Relaxed structures from a DFT study of one impact of a neutral 25 eV Ar atom on Si0.5Ge0.5(100)-(2×1), with one Cl on each dimer atom; incident along the normal, aimed at a point 0.1 Å from the middle of the widest gap between the top atoms, on a line that passes 1.85 Å from Ge 1.2 Å below the top and 0.23 Å from Ge 2.5 Å below the top

They can include metastable forms, forms that only their symmetry keeps from distorting, and reference structures, such as a clean host or a free molecule. Many lattices were held, and may come from another functional. Learned potentials proposed many of the starting structures, and made any amorphous part.

A slab after an impact (16 Cl, 56 Ge, 32 H and 56 Si atoms), relaxed in r2SCAN with the first 64 atoms held:
160
Lattice="11.0667 11.0667 0 -11.0667 11.0667 0 0 0 25.2" pbc="T T F"
H -0.812 1.961 2.027
H 0.814 3.579 2.035
H -3.577 4.716 2.039
H 1.926 4.693 2.019
H -1.945 6.337 2.039
H 3.593 6.367 2
H -6.345 7.495 2.027
H -0.819 7.492 2.04
H 4.722 7.495 2.027
H -4.719 9.117 2.04
H 0.82 9.111 2.042
H 6.348 9.117 2.04
H -9.136 10.231 2.012
H -3.603 10.232 2.009
H 1.931 10.231 2.012
H 7.464 10.232 2.009
H -7.471 11.91 2.008
H -1.937 11.904 2.006
H 3.596 11.91 2.008
H 9.13 11.904 2.006
H -6.362 12.985 2.013
H -0.812 13.028 2.027
H 4.704 12.985 2.013
H 0.814 14.645 2.035
H -4.697 14.669 2.013
H 6.37 14.669 2.013
H -3.577 15.783 2.039
H 1.926 15.76 2.019
H -1.945 17.403 2.039
H 3.593 17.434 2
H -0.819 18.559 2.04
H 0.82 20.177 2.042
Si 0 2.767 2.954
Si -2.767 5.533 2.954
Ge 2.767 5.533 2.954
Si -5.533 8.3 2.954
Si 0 8.3 2.954
Si 5.533 8.3 2.954
Ge -8.3 11.067 2.954
Ge -2.767 11.067 2.954
Ge 2.767 11.067 2.954
Ge 8.3 11.067 2.954
Ge -5.533 13.833 2.954
Si 0 13.833 2.954
Ge 5.533 13.833 2.954
Si -2.767 16.6 2.954
Ge 2.767 16.6 2.954
Si 0 19.367 2.954
Si 1.383 1.383 4.337
Ge -1.383 4.15 4.337
Si 4.15 4.15 4.337
Si -4.15 6.917 4.337
Si 1.383 6.917 4.337
Si 6.917 6.917 4.337
Ge -6.917 9.683 4.337
Ge -1.383 9.683 4.337
Ge 4.15 9.683 4.337
Ge 9.683 9.683 4.337
Ge -4.15 12.45 4.337
Si 1.383 12.45 4.337
Ge 6.917 12.45 4.337
Ge -1.383 15.217 4.337
Si 4.15 15.217 4.337
Si 1.383 17.983 4.337
Ge 1.32 4.078 4.612
Ge -5.531 5.533 5.716
Ge 5.512 5.562 5.74
Si -2.813 8.313 5.683
Si 8.252 8.298 5.687
Si -5.5 11.034 5.709
Si 5.543 11.044 5.714
Si 2.726 13.87 5.665
Si 0.045 16.583 5.694
Ge 2.757 19.345 5.735
Ge 0.003 0.038 5.768
Ge -2.738 2.736 5.801
Ge 2.786 8.252 5.763
Ge 0.007 11.101 5.765
Si -8.213 13.798 5.816
Ge -2.745 13.813 5.789
Si 0.009 5.627 5.855
Ge 4.11 12.446 6.984
Ge -1.412 17.958 6.985
Si -4.125 4.177 7.064
Ge -1.459 7.002 7.121
Si -9.655 9.701 7.06
Si 1.405 9.679 7.055
Ge -6.838 12.377 7.128
Si -4.154 15.234 7.057
Si 1.361 15.192 7.113
Si -1.331 1.414 7.23
Ge -6.902 6.923 7.213
Ge 6.863 9.629 7.164
Ge -4.153 9.667 7.17
Si -1.354 12.464 7.214
Si 1.572 4.302 7.294
Ge 4.024 6.776 7.311
Si -2.795 5.528 8.411
Si -8.311 11.035 8.417
Si 2.768 11.042 8.371
Ge 5.541 13.84 8.356
Si -2.806 16.61 8.371
Ge -0.013 19.387 8.354
Ge 0.12 8.268 8.467
Ge -5.584 13.965 8.46
Si 0.084 2.808 8.563
Si -5.53 8.304 8.639
Ge -2.72 11.065 8.626
Ge 8.328 11.053 8.615
Si 0.029 13.833 8.558
Ge 2.726 16.557 8.579
Si 5.469 8.252 8.655
Si -9.613 12.387 9.843
Si 1.43 12.358 9.808
Ge -1.375 4.253 9.88
Ge 4.025 4.299 9.942
Ge 1.522 6.792 9.95
Si -4.092 6.858 9.868
Si -1.26 9.626 9.905
Si -6.959 9.76 9.876
Si 4.073 9.751 9.866
Ge -4.243 12.508 9.939
Ge 6.838 12.49 9.922
Ge 4.223 15.168 9.921
Ge -1.435 15.287 9.853
Si -4.12 17.896 9.861
Ge 1.293 18.03 9.91
Si -1.292 20.695 9.886
Ge -3.292 3.335 11.12
Si -5.03 5.095 11.115
Si -0.442 6.067 11.148
Ge -2.222 7.775 11.091
Ge -8.832 8.876 11.094
Ge 2.217 8.853 11.138
Si -10.59 10.623 11.064
Si 0.49 10.627 11.097
Si -6.06 11.528 11.131
Si 5.017 11.507 11.101
Ge 3.272 13.247 11.084
Ge -7.772 13.307 11.119
Si -5.08 16.148 11.131
Si -0.525 17.096 11.121
Ge -2.261 18.845 11.069
Ge -3.32 14.409 11.161
Cl -0.043 0.065 12.98
Cl -5.512 5.609 13.037
Cl 5.506 11.021 13.027
Cl -0.04 11.203 12.992
Cl -0.092 5.519 13.095
Cl 5.574 5.654 13.06
Cl -2.793 8.328 13.109
Cl 8.295 8.314 13.107
Cl -5.572 11.006 13.051
Cl 2.721 13.766 13.116
Cl -0.052 16.611 13.052
Cl -2.819 2.847 13.177
Cl -8.353 8.386 13.151
Cl 2.775 8.499 13.206
Cl -8.372 13.681 13.175
Cl -2.783 13.911 13.199
